Relaxed structures from a DFT study of the etch step (*O)SiF3 + HCl(g) + NH3(g) → *OH + NH3(g) + SiClF3(g) (HCl breaking the last Si-O back bond, with NH3 as the proton's relay; once the site has reacted with 2 HF) on amorphous SiO2 with 4.1 OH per nm²

They can include metastable forms, forms that only their symmetry keeps from distorting, and reference structures, such as a clean host or a free molecule. Many lattices were held, and may come from another functional. Learned potentials proposed many of the starting structures, and made any amorphous part.

A slab (1 Cl, 3 F, 17 H, 1 N, 59 O and 29 Si atoms), relaxed in r2SCAN+rVV10 with the first 34 atoms held:
110
Lattice="12.0481 0 0 -0.1842 12.0409 0 0 0 27.5" pbc="T T F"
H 6.495 8.504 6
H 1.397 2.37 6.221
H 5.891 4.253 6.189
H 11.44 11.547 6.235
O 0.269 11.591 6.618
O 0.771 2.226 6.933
O 8.161 3.645 7.092
H 10.633 4.226 7.212
Si 6.606 3.958 7.436
Si 6.571 8.685 7.449
Si 0.771 0.764 7.654
O 7.192 10.182 7.743
H 2.94 4.14 7.884
Si 9.444 3.98 8.027
O 5.941 2.668 8.148
O 7.549 7.546 8.092
O 5.076 8.57 8.086
O 2.237 0.405 8.21
O 6.488 5.182 8.481
O 9.145 0.083 8.704
O 11.695 0.874 8.784
O 9.067 5.368 8.81
O 3.884 10.753 8.875
O 9.703 2.679 8.951
Si 7.654 6.183 8.968
Si 7.948 10.878 9
Si 3.326 0.06 9.347
Si 10.2 1.178 9.301
Si 4.285 9.267 9.312
O 8.806 9.659 9.647
O 2.968 8.441 9.835
O 6.863 11.426 10.101
O 5.329 9.28 10.562
O 2.308 11.819 10.685
Si 2.971 4.257 9.349
O 2.968 5.858 9.483
Si 5.362 2.507 9.649
O 4.48 1.151 9.655
O 4.346 3.709 10.006
O 1.744 3.557 10.179
O 7.351 6.468 10.535
O 6.629 2.614 10.646
Si 2.872 7.013 10.575
O 10.245 1.029 10.905
Si 9.226 9.543 11.21
O 1.458 6.796 11.342
O 10.772 9.919 11.391
O 4.181 7.014 11.547
O 11.729 3.057 11.745
Si 1.292 3.225 11.713
Si 7.094 11.549 11.72
O 8.997 8.054 11.776
O 9.061 3.124 11.94
Si 4.976 8.399 11.91
Si 10.396 2.178 12.045
Si 7.53 2.547 11.997
Si 7.692 7.123 11.962
O 8.299 10.534 12.081
Si 2.047 0.261 12.152
O 7.739 0.962 12.241
O 2.044 1.887 12.255
O 0.342 11.788 12.264
O 6.412 7.977 12.538
Si 11.636 10.424 12.647
O 1.686 4.513 12.653
O 5.812 11.24 12.655
Si 1.191 6.055 12.756
O 3.967 9.179 12.891
O 0.61 9.218 12.998
O 8.054 6.046 13.104
O 6.678 3.256 13.17
O 11.697 6.108 13.294
O 2.756 11.548 13.265
O 10.516 1.471 13.482
H 7.131 3.731 13.896
O 1.959 7.011 13.853
O 10.706 10.849 13.918
Si 3.404 10.245 13.98
H 5.958 1.898 14.113
Si 1.235 8.429 14.27
Si 5.79 11.658 14.272
O 5.518 1.129 14.518
Si 10.917 0.329 14.56
Si 8.272 6.195 14.705
H 6.738 7.838 14.787
Si 11.389 6.45 14.872
O 2.323 9.433 14.908
O 4.628 10.711 14.907
O 7.18 11.166 14.95
H 7.911 11.801 14.996
O 0.389 0.521 15.098
O 9.809 6.475 15.127
F 8.252 1.998 15.174
O 7.543 7.566 15.245
O -0.04 7.96 15.197
O 7.683 4.818 15.287
O 9.807 0.308 15.742
H 0.481 1.185 15.792
H 8.597 9.106 15.767
H 10.266 9.232 15.834
O -0.023 5.367 15.882
H 0.929 5.323 15.995
H 7.962 4.316 16.079
H 9.341 10.61 16.128
N 9.389 9.572 16.243
Si 9.049 1.699 16.558
Cl 10.923 2.538 17.012
F 8.324 3.055 17.219
H 9.358 9.335 17.231
F 8.384 0.709 17.621

A slab (1 Cl, 3 F, 17 H, 1 N, 59 O and 29 Si atoms), relaxed in r2SCAN+rVV10 with the first 34 atoms held:
110
Lattice="12.0481 0 0 -0.1842 12.0409 0 0 0 27.5" pbc="T T F"
H 6.495 8.504 6
H 1.397 2.37 6.221
H 5.891 4.253 6.189
H 11.44 11.547 6.235
O 0.269 11.591 6.618
O 0.771 2.226 6.933
O 8.161 3.645 7.092
H 10.633 4.226 7.212
Si 6.606 3.958 7.436
Si 6.571 8.685 7.449
Si 0.771 0.764 7.654
O 7.192 10.182 7.743
H 2.94 4.14 7.884
Si 9.444 3.98 8.027
O 5.941 2.668 8.148
O 7.549 7.546 8.092
O 5.076 8.57 8.086
O 2.237 0.405 8.21
O 6.488 5.182 8.481
O 9.145 0.083 8.704
O 11.695 0.874 8.784
O 9.067 5.368 8.81
O 3.884 10.753 8.875
O 9.703 2.679 8.951
Si 7.654 6.183 8.968
Si 7.948 10.878 9
Si 3.326 0.06 9.347
Si 10.2 1.178 9.301
Si 4.285 9.267 9.312
O 8.806 9.659 9.647
O 2.968 8.441 9.835
O 6.863 11.426 10.101
O 5.329 9.28 10.562
O 2.308 11.819 10.685
Si 2.945 4.256 9.355
O 2.965 5.857 9.49
Si 5.354 2.516 9.65
O 4.485 1.148 9.66
O 4.319 3.699 10.006
O 1.715 3.561 10.195
O 7.365 6.464 10.538
Si 2.876 7.015 10.583
O 6.61 2.664 10.661
O 10.247 1.021 10.904
Si 9.274 9.542 11.194
O 10.835 9.884 11.341
O 1.465 6.78 11.35
O 4.184 7.024 11.555
Si 1.284 3.215 11.736
Si 7.135 11.537 11.715
O 11.728 2.998 11.835
O 9.016 8.061 11.765
Si 4.983 8.41 11.914
Si 7.527 2.554 11.996
O 9.062 3.118 11.953
Si 7.692 7.152 11.956
Si 10.372 2.135 12.078
O 8.387 10.577 12.058
Si 2.066 0.258 12.158
O 7.731 0.97 12.196
O 2.062 1.883 12.263
O 0.371 11.763 12.285
O 6.435 8.037 12.499
Si 11.69 10.367 12.615
O 1.679 4.5 12.673
O 5.913 11.187 12.724
Si 1.207 6.053 12.774
O 3.975 9.21 12.879
O 0.669 9.171 12.974
O 8.013 6.11 13.138
O 6.705 3.172 13.246
O 11.715 6.125 13.312
O 2.798 11.583 13.281
O 10.398 1.372 13.501
H 7.124 3.777 13.884
O 2.012 6.994 13.852
O 10.742 10.747 13.873
Si 3.429 10.26 13.986
H 6.337 1.654 14.247
Si 1.285 8.408 14.272
Si 5.991 11.401 14.37
Si 10.801 0.195 14.54
Si 8.189 6.403 14.73
O 6.213 0.895 14.841
Si 11.335 6.505 14.866
O 2.343 9.447 14.905
O 4.64 10.705 14.937
O 9.76 6.666 15.047
H 7.36 8.555 15.011
O 7.244 10.552 14.969
O 0.214 0.505 15.192
O 0.041 7.936 15.225
H 8.034 11.103 15.156
O 7.356 7.64 15.338
O 7.644 5.01 15.354
F 8.59 2.379 15.466
O 9.642 0.028 15.673
H 0.302 1.296 15.73
O 11.817 5.348 15.899
H 0.702 5.308 16.123
H 9.625 11.202 16.243
H 7.638 4.814 16.295
H 10.536 9.27 16.373
H 8.947 9.23 16.757
N 9.802 9.77 16.872
Si 8.607 2.021 16.989
F 7.831 0.747 17.457
F 7.796 3.229 17.635
Cl 10.448 2.151 17.8
H 10.038 9.756 17.858

A slab (1 Cl, 3 F, 17 H, 1 N, 59 O and 29 Si atoms), relaxed in r2SCAN+rVV10 with the first 34 atoms held:
110
Lattice="12.0481 0 0 -0.1842 12.0409 0 0 0 27.5" pbc="T T F"
H 6.495 8.504 6
H 1.397 2.37 6.221
H 5.891 4.253 6.189
H 11.44 11.547 6.235
O 0.269 11.591 6.618
O 0.771 2.226 6.933
O 8.161 3.645 7.092
H 10.633 4.226 7.212
Si 6.606 3.958 7.436
Si 6.571 8.685 7.449
Si 0.771 0.764 7.654
O 7.192 10.182 7.743
H 2.94 4.14 7.884
Si 9.444 3.98 8.027
O 5.941 2.668 8.148
O 7.549 7.546 8.092
O 5.076 8.57 8.086
O 2.237 0.405 8.21
O 6.488 5.182 8.481
O 9.145 0.083 8.704
O 11.695 0.874 8.784
O 9.067 5.368 8.81
O 3.884 10.753 8.875
O 9.703 2.679 8.951
Si 7.654 6.183 8.968
Si 7.948 10.878 9
Si 3.326 0.06 9.347
Si 10.2 1.178 9.301
Si 4.285 9.267 9.312
O 8.806 9.659 9.647
O 2.968 8.441 9.835
O 6.863 11.426 10.101
O 5.329 9.28 10.562
O 2.308 11.819 10.685
Si 2.945 4.277 9.348
O 2.982 5.874 9.495
Si 5.342 2.521 9.65
O 4.483 1.149 9.658
O 4.311 3.705 9.999
O 1.707 3.597 10.176
O 7.339 6.472 10.521
Si 2.867 7.026 10.593
O 6.56 2.675 10.707
O 10.266 1.05 10.904
Si 9.282 9.522 11.193
O 1.447 6.803 11.342
O 10.823 9.918 11.399
O 4.159 7.048 11.586
Si 1.276 3.266 11.718
O 9.024 8.034 11.743
Si 7.159 11.511 11.712
O 11.711 3.092 11.777
O 9.024 3.156 11.886
Si 7.695 7.133 11.94
Si 4.989 8.418 11.927
Si 10.366 2.221 12.024
Si 7.519 2.523 12.005
Si 2.047 0.291 12.145
O 7.777 0.944 12.141
O 8.392 10.543 12.062
O 2.038 1.918 12.23
O 0.348 11.824 12.315
O 6.439 8.007 12.501
O 1.684 4.54 12.665
Si 11.629 10.459 12.688
Si 1.207 6.093 12.782
O 5.989 11.141 12.775
O 4.029 9.256 12.916
O 8.022 6.024 13.055
O 0.594 9.265 13.081
O 11.716 6.146 13.318
O 2.78 11.618 13.271
O 6.781 2.98 13.373
O 10.405 1.532 13.475
O 2.01 7.071 13.824
O 10.659 10.907 13.919
H 7.243 3.606 13.971
Si 3.434 10.317 13.993
Si 1.274 8.452 14.316
H 6.73 1.271 14.427
Si 6.152 11.025 14.413
Si 10.659 0.366 14.56
Si 8.249 6.173 14.654
Si 11.311 6.552 14.86
O 9.723 6.809 14.93
O 2.357 9.495 14.916
O 7.1 9.852 14.893
O 4.629 10.839 14.939
O 6.895 0.466 14.964
O 8.17 4.617 15.132
H 6.978 7.985 15.15
O 0.046 7.942 15.267
O 11.984 0.831 15.367
O 7.149 7.06 15.417
O 9.358 0.257 15.507
H 7.973 9.794 15.535
H 11.587 4.503 15.759
H 9.968 9.43 15.821
O 11.796 5.427 15.916
H 7.98 4.352 16.036
H 0.128 0.392 16.206
F 7.633 2.277 16.357
N 9.109 9.422 16.367
Si 8.198 0.791 16.485
H 8.972 8.47 16.691
H 9.261 10.008 17.181
F 7.146 11.729 17.221
F 9.144 1.136 17.786
H 10.584 0.233 18.187
Cl 11.42 11.468 18.277

A slab (1 Cl, 3 F, 17 H, 1 N, 59 O and 29 Si atoms), relaxed in r2SCAN+rVV10 with the first 34 atoms held:
110
Lattice="12.0481 0 0 -0.1842 12.0409 0 0 0 27.5" pbc="T T F"
H 6.495 8.504 6
H 1.397 2.37 6.221
H 5.891 4.253 6.189
H 11.44 11.547 6.235
O 0.269 11.591 6.618
O 0.771 2.226 6.933
O 8.161 3.645 7.092
H 10.633 4.226 7.212
Si 6.606 3.958 7.436
Si 6.571 8.685 7.449
Si 0.771 0.764 7.654
O 7.192 10.182 7.743
H 2.94 4.14 7.884
Si 9.444 3.98 8.027
O 5.941 2.668 8.148
O 7.549 7.546 8.092
O 5.076 8.57 8.086
O 2.237 0.405 8.21
O 6.488 5.182 8.481
O 9.145 0.083 8.704
O 11.695 0.874 8.784
O 9.067 5.368 8.81
O 3.884 10.753 8.875
O 9.703 2.679 8.951
Si 7.654 6.183 8.968
Si 7.948 10.878 9
Si 3.326 0.06 9.347
Si 10.2 1.178 9.301
Si 4.285 9.267 9.312
O 8.806 9.659 9.647
O 2.968 8.441 9.835
O 6.863 11.426 10.101
O 5.329 9.28 10.562
O 2.308 11.819 10.685
Si 2.95 4.268 9.348
O 2.968 5.867 9.487
O 4.482 1.151 9.658
Si 5.349 2.52 9.653
O 4.323 3.712 9.997
O 1.725 3.566 10.178
O 7.321 6.475 10.518
Si 2.868 7.019 10.587
O 6.572 2.666 10.705
O 10.27 1.048 10.905
Si 9.253 9.518 11.203
O 1.459 6.79 11.352
O 10.794 9.903 11.414
O 4.176 7.032 11.563
Si 1.291 3.246 11.722
Si 7.136 11.54 11.706
O 11.726 3.076 11.78
O 8.997 8.03 11.754
O 9.043 3.159 11.894
Si 7.672 7.122 11.941
Si 4.98 8.412 11.918
Si 10.377 2.216 12.032
Si 7.531 2.539 12.01
O 7.8 0.957 12.143
O 8.338 10.524 12.081
Si 2.051 0.264 12.155
O 2.033 1.89 12.253
O 0.357 11.776 12.314
O 6.429 8.016 12.518
O 1.714 4.519 12.658
Si 11.629 10.417 12.693
O 5.917 11.216 12.723
Si 1.227 6.069 12.791
O 4.005 9.233 12.899
O 7.97 6.008 13.057
O 0.575 9.215 13.093
O 6.778 3.061 13.342
O 11.744 6.115 13.329
O 2.79 11.592 13.279
O 10.418 1.518 13.487
O 2.032 7.045 13.83
O 10.651 10.89 13.915
H 7.258 3.619 13.987
Si 3.425 10.276 13.997
Si 1.268 8.408 14.332
H 6.562 1.458 14.444
Si 6.075 11.237 14.371
Si 10.775 0.355 14.546
H 8.061 10.275 14.514
Si 8.257 6.2 14.644
O 9.711 6.905 14.848
H 6.905 8.008 14.837
O 7.168 10.112 14.846
O 6.697 0.633 14.942
Si 11.282 6.509 14.856
O 2.351 9.46 14.918
O 4.642 10.753 14.942
O 8.125 4.702 15.23
O 0.155 0.627 15.258
O 7.189 7.228 15.339
O 0.06 7.882 15.286
O 9.562 0.28 15.619
H 0.374 1.514 15.558
O 11.596 5.27 15.825
H 8.394 4.603 16.171
H 11.025 5.22 16.629
H 8.088 8.169 16.645
F 8.175 2.166 16.838
H 9.639 8.749 16.871
Si 8.9 0.788 16.976
N 8.84 8.327 17.34
F 7.73 11.728 17.514
H 9.109 7.332 17.685
Cl 9.398 5.462 17.943
F 10.017 0.952 18.07
H 8.518 8.924 18.097

A slab (1 Cl, 3 F, 17 H, 1 N, 59 O and 29 Si atoms), relaxed in r2SCAN+rVV10 with the first 34 atoms held:
110
Lattice="12.0481 0 0 -0.1842 12.0409 0 0 0 27.5" pbc="T T F"
H 6.495 8.504 6
H 1.397 2.37 6.221
H 5.891 4.253 6.189
H 11.44 11.547 6.235
O 0.269 11.591 6.618
O 0.771 2.226 6.933
O 8.161 3.645 7.092
H 10.633 4.226 7.212
Si 6.606 3.958 7.436
Si 6.571 8.685 7.449
Si 0.771 0.764 7.654
O 7.192 10.182 7.743
H 2.94 4.14 7.884
Si 9.444 3.98 8.027
O 5.941 2.668 8.148
O 7.549 7.546 8.092
O 5.076 8.57 8.086
O 2.237 0.405 8.21
O 6.488 5.182 8.481
O 9.145 0.083 8.704
O 11.695 0.874 8.784
O 9.067 5.368 8.81
O 3.884 10.753 8.875
O 9.703 2.679 8.951
Si 7.654 6.183 8.968
Si 7.948 10.878 9
Si 3.326 0.06 9.347
Si 10.2 1.178 9.301
Si 4.285 9.267 9.312
O 8.806 9.659 9.647
O 2.968 8.441 9.835
O 6.863 11.426 10.101
O 5.329 9.28 10.562
O 2.308 11.819 10.685
Si 2.943 4.27 9.35
O 2.957 5.866 9.508
Si 5.344 2.522 9.649
O 4.477 1.153 9.661
O 4.31 3.706 9.999
O 1.71 3.572 10.182
O 7.344 6.468 10.524
Si 2.865 7.028 10.597
O 6.57 2.681 10.687
O 10.261 1.047 10.906
Si 9.273 9.528 11.197
O 1.446 6.808 11.358
O 10.822 9.89 11.415
O 4.157 7.049 11.587
Si 1.259 3.256 11.718
Si 7.15 11.517 11.72
O 11.697 3.085 11.783
O 9.01 8.044 11.75
O 9.017 3.147 11.908
Si 7.69 7.13 11.947
Si 4.987 8.423 11.929
Si 10.35 2.21 12.035
Si 7.497 2.538 12.01
Si 2.042 0.273 12.141
O 7.74 0.958 12.15
O 8.412 10.576 12.058
O 1.998 1.903 12.272
O 0.345 11.795 12.29
O 6.43 7.996 12.504
O 1.669 4.529 12.668
Si 11.64 10.428 12.691
Si 1.207 6.087 12.789
O 5.99 11.099 12.767
O 4.009 9.254 12.908
O 8.039 6.03 13.063
O 0.605 9.228 13.075
O 6.727 3.076 13.32
O 2.762 11.613 13.279
O 11.728 6.157 13.353
O 10.413 1.51 13.487
O 2.025 7.039 13.846
H 7.22 3.634 13.955
Si 3.445 10.319 13.997
O 10.727 10.91 13.956
Si 1.305 8.44 14.309
Si 6.166 11.042 14.424
Si 10.904 0.399 14.552
H 6.748 1.216 14.551
H 0.857 1.423 14.703
Si 8.251 6.164 14.665
Si 11.31 6.55 14.892
O 2.373 9.481 14.917
O 7.034 9.785 14.891
O 4.627 10.853 14.934
O 6.982 0.386 14.991
O 9.729 6.797 14.969
O 8.155 4.605 15.119
H 6.977 7.985 15.15
O 0.301 0.795 15.169
O 0.09 7.934 15.298
O 7.15 7.056 15.414
H 7.879 9.794 15.518
O 9.856 0.35 15.781
O 11.658 5.37 15.944
H 9.93 9.719 15.887
H 8.26 4.294 16.021
H 0.495 5.298 16.307
N 9.081 9.47 16.385
H 9.099 8.468 16.543
F 8.322 2.312 16.666
H 0.097 9.197 16.948
Si 9.141 1.014 17.028
H 9.105 9.933 17.286
Cl 0.127 10.224 17.725
F 8.008 12.026 17.732
F 10.197 1.471 18.097

A slab (1 Cl, 3 F, 17 H, 1 N, 59 O and 29 Si atoms), relaxed in r2SCAN+rVV10 with the first 34 atoms held:
110
Lattice="12.0481 0 0 -0.1842 12.0409 0 0 0 27.5" pbc="T T F"
H 6.495 8.504 6
H 1.397 2.37 6.221
H 5.891 4.253 6.189
H 11.44 11.547 6.235
O 0.269 11.591 6.618
O 0.771 2.226 6.933
O 8.161 3.645 7.092
H 10.633 4.226 7.212
Si 6.606 3.958 7.436
Si 6.571 8.685 7.449
Si 0.771 0.764 7.654
O 7.192 10.182 7.743
H 2.94 4.14 7.884
Si 9.444 3.98 8.027
O 5.941 2.668 8.148
O 7.549 7.546 8.092
O 5.076 8.57 8.086
O 2.237 0.405 8.21
O 6.488 5.182 8.481
O 9.145 0.083 8.704
O 11.695 0.874 8.784
O 9.067 5.368 8.81
O 3.884 10.753 8.875
O 9.703 2.679 8.951
Si 7.654 6.183 8.968
Si 7.948 10.878 9
Si 3.326 0.06 9.347
Si 10.2 1.178 9.301
Si 4.285 9.267 9.312
O 8.806 9.659 9.647
O 2.968 8.441 9.835
O 6.863 11.426 10.101
O 5.329 9.28 10.562
O 2.308 11.819 10.685
Si 2.963 4.263 9.347
O 2.957 5.862 9.485
Si 5.352 2.514 9.646
O 4.478 1.153 9.655
O 4.34 3.716 10.002
O 1.742 3.547 10.17
O 7.328 6.459 10.527
Si 2.855 7.016 10.581
O 6.607 2.634 10.66
O 10.254 1.032 10.904
Si 9.199 9.527 11.223
O 1.443 6.786 11.347
O 10.733 9.903 11.478
O 4.164 7.021 11.554
O 11.735 3.067 11.747
Si 1.3 3.227 11.709
Si 7.089 11.56 11.716
O 8.973 8.031 11.769
O 9.069 3.145 11.896
Si 4.971 8.399 11.912
Si 10.399 2.194 12.031
Si 7.549 2.554 11.976
Si 7.662 7.11 11.955
Si 2.024 0.251 12.147
O 8.248 10.5 12.101
O 7.771 0.97 12.207
O 2.029 1.875 12.25
O 0.324 11.76 12.238
O 6.402 7.974 12.533
O 1.715 4.507 12.644
O 5.781 11.31 12.633
Si 11.625 10.42 12.71
Si 1.219 6.05 12.781
O 3.999 9.195 12.913
O 8 6.013 13.083
O 0.572 9.211 13.106
O 6.752 3.238 13.207
O 2.723 11.524 13.256
O 11.741 6.082 13.354
O 10.466 1.507 13.482
O 2.028 7.025 13.82
H 7.267 3.662 13.928
H 5.723 2.074 13.957
Si 3.4 10.248 13.989
O 10.732 10.924 13.991
Si 5.642 11.86 14.191
O 5.23 1.299 14.298
Si 1.273 8.39 14.329
Si 11.005 0.432 14.577
Si 8.301 6.138 14.667
O 0.532 0.662 14.911
Si 11.362 6.455 14.914
O 2.366 9.414 14.938
O 4.609 10.819 14.889
O 7.083 11.678 14.937
O 9.77 6.726 14.981
H 7.698 0.475 15.201
O 8.036 4.64 15.189
H 6.429 7.302 15.167
H 9.594 9.861 15.193
O 0.078 7.86 15.3
O 7.368 7.287 15.374
H 0.749 1.41 15.474
H 8.076 10.482 15.496
F 8.188 1.957 15.734
H 8.369 8.827 15.768
N 8.782 9.77 15.816
O 10.051 0.495 15.869
O 11.849 5.341 15.958
H 8.316 4.284 16.059
H 11.427 4.476 16.053
F 10.928 2.697 16.2
Si 9.542 1.926 16.672
H 9.075 10.006 16.762
F 9.039 3.412 17.288
Cl 9.402 1.01 18.511

A slab (14 H, 59 O and 28 Si atoms), relaxed in r2SCAN+rVV10 with the first 34 atoms held:
101
Lattice="12.0481 0 0 -0.1842 12.0409 0 0 0 27.5" pbc="T T F"
H 6.495 8.504 6
H 1.397 2.37 6.221
H 5.891 4.253 6.189
H 11.44 11.547 6.235
O 0.269 11.591 6.618
O 0.771 2.226 6.933
O 8.161 3.645 7.092
H 10.633 4.226 7.212
Si 6.606 3.958 7.436
Si 6.571 8.685 7.449
Si 0.771 0.764 7.654
O 7.192 10.182 7.743
H 2.94 4.14 7.884
Si 9.444 3.98 8.027
O 5.941 2.668 8.148
O 7.549 7.546 8.092
O 5.076 8.57 8.086
O 2.237 0.405 8.21
O 6.488 5.182 8.481
O 9.145 0.083 8.704
O 11.695 0.874 8.784
O 9.067 5.368 8.81
O 3.884 10.753 8.875
O 9.703 2.679 8.951
Si 7.654 6.183 8.968
Si 7.948 10.878 9
Si 3.326 0.06 9.347
Si 10.2 1.178 9.301
Si 4.285 9.267 9.312
O 8.806 9.659 9.647
O 2.968 8.441 9.835
O 6.863 11.426 10.101
O 5.329 9.28 10.562
O 2.308 11.819 10.685
Si 2.941 4.271 9.352
O 2.974 5.869 9.496
Si 5.345 2.521 9.649
O 4.485 1.148 9.661
O 4.31 3.702 10.001
O 1.706 3.588 10.189
O 7.347 6.468 10.527
Si 2.871 7.023 10.593
O 6.579 2.681 10.686
O 10.261 1.039 10.904
Si 9.285 9.525 11.192
O 1.456 6.794 11.353
O 10.838 9.892 11.368
O 4.171 7.041 11.576
Si 1.278 3.25 11.732
Si 7.158 11.522 11.709
O 11.718 3.052 11.811
O 9.02 8.041 11.751
O 9.043 3.141 11.916
Si 7.693 7.136 11.948
Si 4.993 8.415 11.922
Si 7.524 2.541 11.996
Si 2.053 0.278 12.149
Si 10.371 2.182 12.054
O 8.399 10.56 12.058
O 7.758 0.959 12.151
O 2.047 1.904 12.243
O 0.362 11.79 12.319
O 6.445 8.026 12.5
O 1.686 4.526 12.675
Si 11.654 10.409 12.661
Si 1.218 6.083 12.792
O 5.973 11.151 12.755
O 4.019 9.244 12.904
O 0.633 9.22 13.043
O 8.004 6.043 13.085
O 6.751 3.068 13.32
O 2.798 11.615 13.273
O 11.74 6.148 13.354
O 10.396 1.455 13.492
O 2.044 7.044 13.834
H 7.199 3.688 13.926
O 10.67 10.816 13.882
Si 3.443 10.303 13.984
Si 1.3 8.433 14.302
H 6.542 1.46 14.371
Si 6.105 11.225 14.4
Si 10.627 0.255 14.553
Si 8.232 6.27 14.682
O 6.737 0.667 14.905
Si 11.296 6.576 14.882
O 9.722 6.863 14.925
O 2.366 9.489 14.911
O 4.638 10.807 14.939
O 7.179 10.161 14.996
O 8.044 4.74 15.227
H 8.052 10.546 15.2
O 0.096 7.933 15.276
H 7.175 8.196 15.255
H 8.514 0.578 15.354
O 11.949 0.683 15.395
O 7.158 7.233 15.387
O 9.328 0.063 15.507
O 11.567 5.387 15.948
H 0.162 0.125 16.131
H 8.084 4.574 16.172
H 0.419 5.124 16.151

A slab (14 H, 59 O and 28 Si atoms), relaxed in r2SCAN+rVV10 with the first 34 atoms held:
101
Lattice="12.0481 0 0 -0.1842 12.0409 0 0 0 27.5" pbc="T T F"
H 6.495 8.504 6
H 1.397 2.37 6.221
H 5.891 4.253 6.189
H 11.44 11.547 6.235
O 0.269 11.591 6.618
O 0.771 2.226 6.933
O 8.161 3.645 7.092
H 10.633 4.226 7.212
Si 6.606 3.958 7.436
Si 6.571 8.685 7.449
Si 0.771 0.764 7.654
O 7.192 10.182 7.743
H 2.94 4.14 7.884
Si 9.444 3.98 8.027
O 5.941 2.668 8.148
O 7.549 7.546 8.092
O 5.076 8.57 8.086
O 2.237 0.405 8.21
O 6.488 5.182 8.481
O 9.145 0.083 8.704
O 11.695 0.874 8.784
O 9.067 5.368 8.81
O 3.884 10.753 8.875
O 9.703 2.679 8.951
Si 7.654 6.183 8.968
Si 7.948 10.878 9
Si 3.326 0.06 9.347
Si 10.2 1.178 9.301
Si 4.285 9.267 9.312
O 8.806 9.659 9.647
O 2.968 8.441 9.835
O 6.863 11.426 10.101
O 5.329 9.28 10.562
O 2.308 11.819 10.685
Si 2.941 4.27 9.352
O 2.973 5.867 9.499
Si 5.344 2.52 9.647
O 4.484 1.148 9.66
O 4.309 3.701 10.002
O 1.705 3.584 10.187
O 7.35 6.468 10.529
Si 2.87 7.024 10.593
O 6.58 2.679 10.681
O 10.26 1.041 10.905
Si 9.287 9.526 11.192
O 1.455 6.799 11.352
O 10.838 9.896 11.37
O 4.171 7.042 11.578
Si 1.277 3.249 11.73
Si 7.158 11.522 11.708
O 11.717 3.054 11.813
O 9.022 8.043 11.754
O 9.039 3.145 11.912
Si 7.696 7.136 11.95
Si 4.993 8.416 11.923
Si 7.522 2.541 11.992
Si 10.367 2.186 12.054
O 8.4 10.561 12.057
Si 2.055 0.278 12.151
O 7.757 0.96 12.151
O 2.046 1.905 12.246
O 0.362 11.794 12.32
O 6.445 8.023 12.502
O 1.685 4.529 12.67
Si 11.649 10.417 12.666
Si 1.214 6.084 12.789
O 5.976 11.148 12.757
O 4.022 9.246 12.904
O 8.013 6.044 13.088
O 0.622 9.227 13.055
O 6.739 3.065 13.312
O 11.732 6.148 13.343
O 2.801 11.614 13.273
O 10.385 1.468 13.495
O 2.034 7.046 13.835
H 7.177 3.69 13.921
O 10.653 10.832 13.875
Si 3.443 10.302 13.988
Si 1.295 8.438 14.309
H 6.533 1.465 14.355
Si 6.106 11.229 14.401
Si 10.621 0.259 14.557
Si 8.232 6.253 14.686
O 6.73 0.677 14.895
Si 11.319 6.557 14.884
O 2.374 9.481 14.912
O 4.643 10.805 14.94
O 9.737 6.784 14.959
O 7.19 10.178 15.005
O 7.993 4.725 15.227
H 8.054 10.572 15.227
H 8.495 0.607 15.311
O 0.092 7.927 15.281
H 7.203 8.201 15.255
O 11.978 0.522 15.409
O 7.179 7.238 15.393
O 9.324 0.137 15.523
O 11.691 5.368 15.928
H 12.02 1.309 15.955
H 7.934 4.577 16.174
H 0.529 5.369 16.295
